Relaxed structures from a DFT study of the aqueous cleavage of the Si-H bond of SiH(GeH3)F-H (a cluster model of SiGe) by water; 3 further explicit waters

They can include metastable forms and fragments. Learned potentials proposed many of the starting structures.

The reactants' complex (1 F, 1 Ge, 13 H, 4 O and 1 Si atoms, singlet), relaxed in B3LYP-D4 in a continuum of water:
20
pbc="F F F"
F -1.052 0.157 -3.987
Si -0.86 0.565 -2.383
Ge -0.171 -1.49 -1.375
H -2.212 1.045 -2.028
O 1.246 -0.595 2.76
O -1.38 -0.26 2.022
O -0.564 1.397 0.041
O 2.06 1.218 0.846
H 0.154 1.636 -2.458
H -1.29 -2.069 -0.485
H 0.141 -2.528 -2.475
H 1.089 -1.313 -0.51
H 1.635 0.008 2.078
H 1.591 -1.474 2.544
H -0.463 -0.471 2.333
H -0.964 0.834 0.758
H -0.983 2.267 0.127
H -1.686 -1.069 1.583
H 1.15 1.344 0.48
H 2.559 0.796 0.13

The products' complex (1 F, 1 Ge, 13 H, 4 O and 1 Si atoms, singlet), relaxed in B3LYP-D4 in a continuum of water:
20
pbc="F F F"
F -2.886 -0.895 1.67
Si -1.85 -0.555 0.45
Ge -0.024 -2.088 0.62
H -0.763 -0.642 -3.306
O -1.367 1.004 0.595
O 0.761 1.471 2.074
O 0.234 1.932 -1.591
O 2.352 0.976 -0.093
H -2.665 -0.644 -0.779
H 0.992 -1.823 -0.507
H 0.687 -1.909 1.976
H -0.52 -3.543 0.507
H -0.441 1.684 -0.925
H 2.377 0.015 -0.22
H 0.881 0.798 2.762
H 1.436 1.259 1.379
H 1.654 1.291 -0.719
H 0.043 1.363 -2.353
H -0.297 -0.898 -2.76
H -0.602 1.203 1.221

An intermediate (1 F, 1 Ge, 13 H, 4 O and 1 Si atoms, singlet), relaxed in B3LYP-D4 in a continuum of water:
20
pbc="F F F"
F 3.684 1.581 -0.115
Si 2.096 1.173 -0.564
Ge 1.597 -0.343 1.22
H 1.531 2.538 -0.503
O -2.524 -1.427 0.259
O 0.054 0.771 -1.3
O -0.604 -1.848 -1.656
O -1.902 1.285 0.578
H 2.416 0.608 -1.891
H 2.761 -0.445 2.233
H 0.34 0.094 2.004
H 1.324 -1.767 0.689
H -2.355 -0.477 0.451
H -2.36 -1.885 1.098
H -0.135 -0.183 -1.501
H -0.651 1.035 -0.662
H 0.121 -2.358 -1.261
H -1.296 -1.807 -0.949
H -2.595 1.95 0.436
H -1.502 1.506 1.435

An intermediate (1 F, 1 Ge, 13 H, 4 O and 1 Si atoms, singlet), relaxed in B3LYP-D4 in a continuum of water:
20
pbc="F F F"
F -1.405 0.891 -3.457
Si -1.029 1.056 -1.72
Ge 0.06 -1.082 -1.854
H -0.282 2.315 -2.001
O 1.2 -0.97 2.438
O -1.183 -0.795 1.748
O -0.618 1.179 0.096
O 1.864 0.925 0.957
H -2.485 1.156 -1.419
H -0.956 -2.201 -2.206
H 1.102 -1.111 -3.003
H 0.806 -1.572 -0.589
H 1.307 -0.731 3.375
H 1.582 -0.176 1.844
H -1.472 -1.567 1.235
H 0.158 -0.973 2.207
H -0.973 1.991 0.492
H -1.056 -0.05 1.078
H 0.951 1.081 0.556
H 2.429 0.635 0.224
